Relaxed structures: amorphous Y44Al30Hf26 oxide

A learned potential made each cell by melting and quenching, and DFT then relaxed it at 0 K.

A cell of the glass, with its volume free (Al11Hf10O62Y17), relaxed in r2SCAN+rVV10:
100
Lattice="10.836 0 0 0 10.836 0 0 0 10.836" pbc="T T T"
O 3.987 5.731 0.099
Hf 5.159 9.932 0.12
O 10.068 1.048 0.543
O 8.08 2.975 0.8
O 7.11 6.246 0.764
Al 2.315 6.363 0.843
O 7.052 10.372 0.794
O 0.503 6.434 0.851
O 5.658 1.664 0.965
O 2.402 2.448 1.08
O 10.547 3.466 1.057
O 3.561 10.529 1.053
Y 4.243 3.554 1.216
Hf 5.346 6.966 1.201
Y 9.291 5.302 1.579
Al 9.42 2.161 1.798
O 2.9 7.647 1.94
O 2.556 4.956 2.007
O 5.3 8.783 1.964
Al 6.623 0.711 2.087
Y 0.567 8.407 2.131
O 9.629 9.631 2.221
Hf 1.226 3.431 2.445
O 5.085 5.863 2.803
O 8.192 1.134 2.852
O 1.752 10.116 2.997
Hf 3.718 9.71 3.097
O 5.231 3.327 3.184
O 0.2 4.973 3.203
O 9.305 6.89 3.227
O 10.457 2.255 3.334
O 8.178 4 3.291
O 5.556 0.136 3.375
Al 9.049 10.52 3.58
Y 3.079 6.313 3.772
O 2.437 2.701 3.897
Hf 6.485 4.787 3.922
O 1.07 7.495 4.075
O 7.759 9.423 4.217
Al 8.315 7.752 4.374
Y 1.329 0.861 4.481
O 3.76 8.301 4.61
Hf 10.559 5.988 4.729
O 6.976 6.684 4.755
Al 6.441 10.461 4.813
O 3.542 0.289 4.881
Y 4.378 2.296 4.898
Hf 8.719 2.493 4.867
O 9.89 0.396 4.956
O 7.251 1.056 5.377
O 6.689 3.599 5.495
O 9.563 4.372 5.549
O 4.412 5.605 5.587
O 9.636 7.828 5.616
O 1.618 5.749 5.726
Y 1.648 8.155 6.074
Y 5.54 7.515 6.276
O 5.748 9.814 6.282
O 1.504 10.228 6.314
O 1.166 2.071 6.408
Al 3.015 5.101 6.544
O 3.418 3.424 6.708
O 9.085 2.274 6.9
Y 3.687 10.407 7.141
Y 10.616 0.555 7.189
O 5.199 1.726 7.274
Al 9.337 4.307 7.299
O 3.57 8.031 7.444
Y 5.853 3.952 7.452
Y 7.197 0.544 7.588
O 7.266 7.813 7.609
Hf 9.183 8.16 7.638
O 9.492 6.109 7.675
Hf 1.734 2.995 7.995
O 9.012 10.162 8.048
O 0.527 8.162 8.087
O 5.483 5.957 8.204
O 0.028 4.078 8.318
O 7.826 4.188 8.252
O 2.577 5.286 8.277
O 0.488 1.601 9.007
Al 4.682 1.743 8.983
Hf 3.866 6.751 9.056
O 2.528 10.143 9.065
O 5.278 0.088 9.17
O 3.017 2.005 9.214
Y 0.132 6.147 9.381
Y 7.606 6.208 9.372
O 7.818 1.446 9.479
Al 1.452 8.857 9.453
O 5.525 3.127 9.714
O 9.136 7.88 9.71
Y 9.612 2.85 9.868
O 2.159 7.341 10.056
O 5.081 8.06 10.181
O 9.299 5.119 10.258
Al 6.833 2.305 10.632
Y 1.702 0.705 10.753
O 0.542 9.497 10.807
Y 9.141 9.983 10.818

A cell of the glass, with its volume free (Al12Hf10O62Y16), relaxed in r2SCAN+rVV10:
100
Lattice="10.8294 0 0 0 10.8294 0 0 0 10.8294" pbc="T T T"
Y 4.015 1.225 0.186
O 4.633 3.376 0.415
Al 6.277 3.732 0.41
O 1.189 6.353 0.4
O 4.679 9.887 0.465
Al 1.042 10.097 0.671
O 3.961 6.717 0.812
O 7.757 2.831 0.885
O 6.411 7.854 0.967
O 7.879 10.419 1.188
O 10.703 0.416 1.333
Al 10.607 5.634 1.253
O 6.578 5.126 1.423
Al 7.663 1.273 1.704
Y 1.229 2.352 1.681
O 9.126 6.458 1.833
O 5.9 1.107 1.874
Hf 6.031 9.767 1.863
Hf 2.368 7.355 1.98
O 1.828 9.258 1.983
O 10.555 4.059 2.228
O 2.261 4.402 2.206
O 3.315 1.925 2.382
Hf 5.496 6.708 2.547
Y 8.359 4.192 2.794
O 8.817 1.663 2.953
O 0.794 6.547 2.962
Al 10.09 0.447 3.057
Al 3.577 3.684 3.2
O 3.826 7.786 3.249
O 4.615 10.299 3.334
O 6.645 8.462 3.417
Al 4.814 1.29 3.453
O 4.475 5.246 3.475
O 0.811 1.193 3.663
Y 8.736 7.582 3.688
O 6.988 5.942 3.814
O 9.728 9.734 3.815
O 5.113 2.996 3.882
Hf 0.761 4.845 3.949
Y 2.585 10.048 4.147
O 9.576 5.356 4.372
O 6.301 0.834 4.508
O 2.335 3.632 4.644
O 7.757 3.488 4.823
O 3.288 1.24 4.923
Hf 5.909 4.581 4.925
O 1 8.704 4.999
Al 1.606 1.96 5.133
Y 5.933 9.577 5.219
O 0.073 3.043 5.745
O 9.068 0.613 5.802
O 0.862 5.739 5.775
O 8.666 8.354 5.841
Hf 7.374 1.748 5.862
Hf 10.195 9.631 5.903
Al 1.285 7.402 6.109
O 3.826 9.797 6.08
O 1.024 0.484 6.223
Hf 9.171 4.589 6.224
O 4.684 5.171 6.308
O 7.255 5.38 6.564
O 2.902 7.061 6.559
O 5.867 2.928 6.754
O 5.701 8.054 6.79
Y 4.27 1.298 6.939
Y 2.657 4.812 6.879
O 6.448 0.25 6.978
Al 3.99 8.308 7.035
Hf 10.32 1.549 7.12
O 8.7 2.871 7.322
O 2.461 2.519 7.549
O 0.447 8.172 7.453
Y 7.692 7.482 7.637
O 9.487 5.783 7.716
Hf 5.808 4.781 8.029
O 10.115 10.457 7.955
O 3.385 8.733 8.641
Y 1.492 9.917 8.593
Al 6.535 0.234 8.749
O 1.374 4.795 8.782
O 4.014 4.856 8.78
O 10.799 2.209 8.975
Al 1.508 3.034 8.967
O 4.957 0.96 9.051
O 6.291 6.516 9.075
Y 0.037 6.649 9.185
O 6.862 9.38 9.162
O 7.964 1.023 9.436
O 8.92 7.725 9.544
O 6.92 4.074 9.618
Y 8.848 3.058 9.655
Y 5.039 8.198 9.987
Y 8.969 9.894 10.018
O 0.312 9.076 10.265
O 2.111 0.171 10.454
O 2.123 2.831 10.58
O 9.712 5.024 10.584
Y 3.03 4.865 10.721
Y 7.808 6.336 10.792

A cell of the glass, with its volume free (Al11Hf10O62Y17), relaxed in r2SCAN+rVV10:
100
Lattice="10.9406 0 0 0 10.9406 0 0 0 10.9406" pbc="T T T"
Y 7.749 3.306 0
Al 7.218 6.07 0.007
O 7.651 10.564 0.113
O 6.035 1.737 0.283
Al 4.089 10.459 0.461
O 3.497 1.212 0.562
O 3.925 4.017 0.723
O 0.144 0.564 0.948
O 2.94 9.183 0.882
O 4.531 6.824 1.071
O 10.292 8.779 1.05
O 1.396 3.107 1.187
O 6.661 4.9 1.207
O 7.599 7.34 1.16
O 8.502 1.655 1.285
Al 6.786 0.589 1.442
Al 4.975 5.18 1.499
O 1.047 5.838 1.496
O 5.293 10.425 1.79
O 9.216 4.115 1.924
Y 2.536 7.345 2.178
Y 5.916 8.285 2.389
Hf 0.29 4.255 2.496
Al 0.377 0.942 2.676
Y 3.353 2.861 2.707
Al 10.569 8.965 2.791
Y 8.516 5.949 2.981
O 2.073 1.064 3.058
O 6.887 1.284 3.14
O 4.618 4.845 3.135
O 1.35 8.814 3.13
O 10.561 2.372 3.321
Hf 8.517 2.571 3.259
O 10.372 10.647 3.543
O 1.973 4.289 3.604
O 9.448 7.906 3.629
O 7.167 9.55 3.589
Y 3.174 10.245 3.625
O 4.131 8.201 3.662
O 6.854 6.946 3.997
O 7.595 4.091 4.22
O 10.341 5.159 4.16
Al 8.081 8.383 4.656
O 4.751 0.665 4.827
Hf 6.758 0.112 4.907
Y 5.782 5.123 4.92
O 8.655 1.532 5.094
O 3.914 3.337 5.069
Al 2.737 4.637 5.124
Al 9.838 0.169 5.204
O 3.433 6.192 5.541
O 2.884 9.566 5.603
O 8.581 9.95 5.601
Al 10.723 5.03 5.846
Hf 4.203 8.08 5.833
O 5.917 9.233 5.994
O 1.468 4.562 6.314
O 8.266 7.583 6.25
Hf 4.518 1.938 6.448
O 10.933 10.907 6.539
O 6.546 1.061 6.744
O 5.718 3.712 6.807
O 5.73 6.756 6.81
O 2.588 1.604 6.917
O 9.983 3.776 6.908
O 10.635 6.46 6.871
Y 7.931 2.857 7.022
Al 6.855 8.14 7.083
Y 9.783 8.869 7.412
Y 2.005 10.381 7.403
Y 0.992 2.904 7.811
O 7.787 4.934 7.813
Y 1.841 6.626 7.799
O 3.534 8.215 7.75
O 0.908 8.625 8.095
Hf 5.707 5.236 8.249
O 7.457 9.135 8.404
O 4.764 1.522 8.532
Hf 9.592 5.561 8.517
O 3.764 5.508 8.814
Y 6.485 0.13 8.964
O 0.562 4.901 8.985
O 9.623 7.419 9.147
O 8.171 1.794 9.193
O 9.917 10.088 9.509
O 10.867 1.974 9.596
O 2.509 2.919 9.559
O 6.262 6.734 9.644
O 1.948 10.803 9.643
O 5.984 3.887 9.709
Y 4.213 7.768 9.851
O 4.945 9.855 10.002
O 2.094 7.127 10.119
Hf 4.516 2.593 10.186
O 8.636 5.229 10.332
Y 0.903 8.991 10.367
Hf 9.472 0.771 10.495
Y 2.042 4.937 10.607
Y 8.537 8.626 10.566
Hf 1.575 1.509 10.739

A cell of the glass, with its volume free (Al11Hf10O62Y17), relaxed in r2SCAN+rVV10:
100
Lattice="10.7812 0 0 0 10.7812 0 0 0 10.7812" pbc="T T T"
O 10.677 6.18 0.035
Y 4.074 3.674 0.061
Al 10.234 4.462 0.132
O 10.523 8.832 0.33
O 2.943 0.864 0.45
Hf 6.992 5.595 0.622
O 2.534 8.129 0.553
O 2.49 5.464 0.902
Y 9.058 10.57 0.88
O 0.328 0.724 0.97
Hf 1.787 9.921 0.978
O 7.335 1.243 1.224
O 6.216 7.682 1.166
Y 5.166 0.217 1.443
O 7.818 3.892 1.384
O 5.213 5.038 1.47
Y 4.108 7.007 1.532
Al 10.08 7.524 1.463
O 8.593 6.501 1.656
O 10.697 4.088 1.8
O 3.465 9.86 2.376
Y 0.858 2.205 2.461
O 4.756 1.956 2.636
O 9.121 8.861 2.556
Hf 1.688 5.395 2.793
O 0.268 6.855 2.752
O 2.608 3.548 2.897
O 1.018 9.603 2.893
Y 6.607 3.021 2.957
O 6.263 9.88 3.114
Y 7.246 7.937 3.162
Y 9.268 5.063 3.273
O 3.126 6.595 3.472
Al 2.422 10.229 3.744
O 6.888 5.831 3.778
O 2.083 1.157 3.953
O 10.262 1.897 4.047
O 7.259 1.275 4.323
Hf 3.669 2.49 4.265
Y 10.472 8.609 4.333
O 0.609 4.651 4.377
O 8.18 3.654 4.462
Al 6.18 10.696 4.673
Al 8.709 2.054 4.813
O 5.325 3.609 4.815
O 9.615 6.406 4.959
O 4.71 0.823 5.232
Al 6.152 5.147 5.227
O 2.725 9.707 5.355
O 5.304 9.163 5.525
O 0.133 10.454 5.503
Y 3.37 7.353 5.569
O 7.871 8.083 5.567
Hf 0.598 1.619 5.834
O 1.059 7.624 5.841
O 2.535 2.462 6.042
Hf 0.519 5.652 6.112
O 5.131 6.27 6.087
Al 8.455 6.561 6.242
O 9.321 1.962 6.445
Al 4.079 10.177 6.413
O 2.49 5.476 6.487
O 7.103 10.63 6.532
O 7.371 5.18 6.643
Al 6.697 8.904 6.555
Y 5.735 1.98 6.961
O 0.455 3.786 7.117
Y 1.109 9.461 7.253
O 4.704 3.773 7.469
O 9.668 6.107 7.504
O 3.414 8.733 7.45
Hf 2.708 3.781 7.646
O 0.512 0.866 7.737
Y 9.014 3.848 7.733
O 4.398 0.446 7.819
O 9.853 9.117 7.853
Y 8.862 0.292 7.986
O 6.363 8.063 7.993
Y 5.522 5.73 8.239
O 7.419 2.276 8.296
O 1.491 7.125 8.967
O 2.929 2.259 9.077
O 3.178 5.001 9.246
Y 9.677 7.593 9.306
Hf 3.096 8.309 9.391
O 1.978 10.07 9.494
Al 3.942 0.744 9.567
Y 0.942 1.577 9.738
O 7.558 6.726 9.789
O 9.245 1.356 9.932
O 8.868 4.08 9.89
O 4.676 7.103 9.873
O 0.872 3.9 10.003
O 6.159 4.294 9.962
Hf 6.354 8.466 9.956
O 7.975 9.613 9.967
Al 1.643 5.657 10.085
O 4.745 9.82 10.161
O 5.334 1.762 10.318
Hf 7.416 2.521 10.367

A cell of the glass, with its volume free (Al12Hf9O60Y16), relaxed in r2SCAN+rVV10:
97
Lattice="10.8033 0 0 0 10.8033 0 0 0 10.8033" pbc="T T T"
Al 7.648 0.413 0.053
O 8.46 1.995 0.124
Hf 4.789 2.189 0.073
O 8.12 4.854 0.052
O 5.393 6.423 0.089
O 2.803 6.619 0.395
O 0.695 2.2 0.483
O 0.298 5.606 0.625
O 1.121 9.186 0.575
O 3.367 0.887 0.724
Al 7.498 3.361 0.912
Al 4.014 5.442 1
O 4.361 8.968 1.095
O 7.558 7.801 1.189
Y 9.193 6.018 1.5
Al 1.591 6.298 1.613
O 8.272 10.717 1.571
O 5.977 2.79 1.772
Y 10.079 1.572 1.934
O 2.511 4.775 1.901
Hf 5.65 7.679 1.859
Al 3.723 10.409 1.871
O 8.772 3.438 2.294
O 9.989 7.937 2.348
Al 0.857 9.094 2.348
O 4.855 5.977 2.598
Hf 8.407 9.116 2.668
O 2.228 10.212 2.813
O 1.535 7.483 2.881
O 10.357 10.351 2.944
O 4.591 0.226 3.272
O 6.447 8.81 3.328
O 3.397 2.506 3.384
O 10.78 5.052 3.551
Hf 5.371 2.279 3.66
O 8.321 5.818 3.74
O 0.839 1.922 3.756
Y 1.862 3.964 3.807
Al 9.19 4.288 3.777
Hf 2.502 0.868 4.243
Al 4.858 5.445 4.312
O 6.922 1.238 4.415
O 5.842 3.996 4.507
Y 10.744 7.123 4.53
O 8.936 9.079 4.665
Al 10.247 10.348 4.751
O 3.215 5.405 4.85
O 0.779 9.26 5.036
Y 5.708 10.225 5.097
O 8.937 3.509 5.307
O 5.713 6.451 5.446
O 9.573 0.937 5.515
O 4.206 1.355 5.565
Y 7.559 5.261 5.988
O 1.85 3.508 6.1
O 1.806 0.714 6.221
Hf 7.791 1.842 6.154
O 4.124 9.04 6.247
O 1.217 6.797 6.344
O 9.175 6.849 6.338
Al 8.575 8.502 6.292
O 6.894 8.762 6.488
Y 0.034 2.469 6.734
O 6.531 0.528 6.936
Hf 2.61 5.353 6.856
Y 1.936 9.211 6.91
Hf 5.344 7.614 7.035
Hf 3.189 2.158 7.205
O 7.09 3.463 7.286
O 4.072 3.965 7.333
O 9.639 9.425 7.277
O 9.916 4.297 7.884
O 9.045 1.509 7.954
O 6.776 6.248 8.043
O 3.862 6.577 7.998
Y 10.618 6.39 8.112
O 1.547 2.194 8.509
Al 9.215 10.612 8.458
O 1.573 5.143 8.559
Y 5.431 10.662 8.658
O 1.256 8.108 8.811
O 3.101 10.105 8.768
O 4.267 1.784 8.922
Y 5.334 4.741 8.884
O 5.475 8.513 8.956
Y 8.426 3.365 9.054
O 7.823 10.128 9.459
O 10.561 10.449 9.565
Y 7.342 7.597 9.749
O 9.563 7.593 9.834
Y 3.39 8.09 9.81
Y 1.696 0.611 10.04
Al 0.106 8.752 9.999
O 6.382 3.249 10.097
Y 1.54 4.049 10.427
O 3.869 4.063 10.626
O 5.927 0.53 10.728

A cell of the glass, with its volume free (Al11Hf10O62Y17), relaxed in r2SCAN+rVV10:
100
Lattice="10.7275 0 0 0 10.7275 0 0 0 10.7275" pbc="T T T"
O 5.3 1.017 0.082
Y 7.135 2.633 0.247
O 0.193 3.899 0.329
O 8.479 8.402 0.282
Y 6.163 9.54 0.317
O 1.58 0.023 0.705
O 2.599 2.565 0.661
O 10.388 6.351 0.742
O 2.78 5.357 0.767
O 3.892 9.282 0.757
O 7.585 0.487 0.948
Al 9.442 4.761 0.863
Hf 3.528 0.672 1.03
O 5.616 7.277 1.099
O 5.758 4.069 1.202
Y 0.329 2.033 1.371
O 9.996 0.094 1.621
O 8.268 5.952 1.656
Al 9.29 7.551 1.704
O 8.921 3.253 1.838
O 0.216 8.284 2.124
Y 3.653 3.835 2.279
Y 1.286 6.333 2.532
Y 6.411 5.522 2.729
O 5.902 9.948 2.701
O 4.101 1.687 2.787
Hf 4.367 8.62 2.784
Hf 0.866 10 2.816
O 2.966 10.248 2.919
Y 8.177 10.475 2.914
O 8.366 8.234 3.046
O 1.565 4.228 3.093
O 3.285 6.95 3.094
O 1.2 1.36 3.353
Al 8.576 3.137 3.566
O 5.916 7.303 3.883
Al 2.844 1.207 4.011
O 4.837 4.615 4.024
O 8.053 1.558 4.08
O 7.714 4.532 4.134
O 10.04 10.108 4.175
O 10.688 6.583 4.352
O 10.036 3.343 4.52
Al 7.357 8.085 4.454
O 1.468 9.011 4.783
Y 5.506 0.186 4.932
O 3.15 2.82 4.908
O 4.213 8.941 4.852
Hf 1.275 3.718 5.041
O 7.255 9.716 5.108
Y 4.267 6.572 5.209
Al 4.712 3.532 5.426
Hf 10.371 8.411 5.441
Y 9.249 5.351 5.474
O 3.239 0.442 5.6
Y 9.706 1.076 5.647
O 2.487 5.317 5.725
O 8.447 7.438 5.683
O 5.931 2.299 5.911
Al 2.745 9.421 5.92
O 0.917 1.964 6.172
O 5.157 4.773 6.648
O 0.269 4.62 6.667
O 9.579 9.827 6.736
O 5.963 7.398 6.752
O 3.239 7.828 6.951
Al 7.111 3.079 7.055
O 7.808 4.729 7.111
O 5.39 10.084 7.096
O 8.617 2.207 7.186
O 0.27 7.433 7.167
Y 7.663 9.103 7.334
Hf 1.678 6.043 7.412
Hf 2.292 1.444 7.519
O 1.93 10.108 7.514
Al 6.763 6.067 7.61
Al 4.804 8.466 7.557
O 3.88 2.642 7.799
Al 4.747 4.202 8.289
O 8.042 7.103 8.511
Y 5.285 0.95 8.627
Y 9.876 3.467 8.609
O 6.249 2.984 8.677
O 3.193 5.108 8.742
O 1.239 2.587 8.82
O 0.59 5.373 9.03
O 5.698 5.624 9.04
O 5.17 8.45 9.249
O 7.399 10.394 9.173
O 3.21 0.514 9.353
Y 10.289 7.354 9.414
O 10.593 9.561 9.536
O 1.983 7.753 9.592
Hf 1.847 9.722 9.59
O 9.428 1.791 10.081
Hf 1.925 4.1 10.106
O 8.424 4.498 10.132
Y 3.912 6.912 10.339
Hf 9.071 10.629 10.404
Y 7.2 6.398 10.456
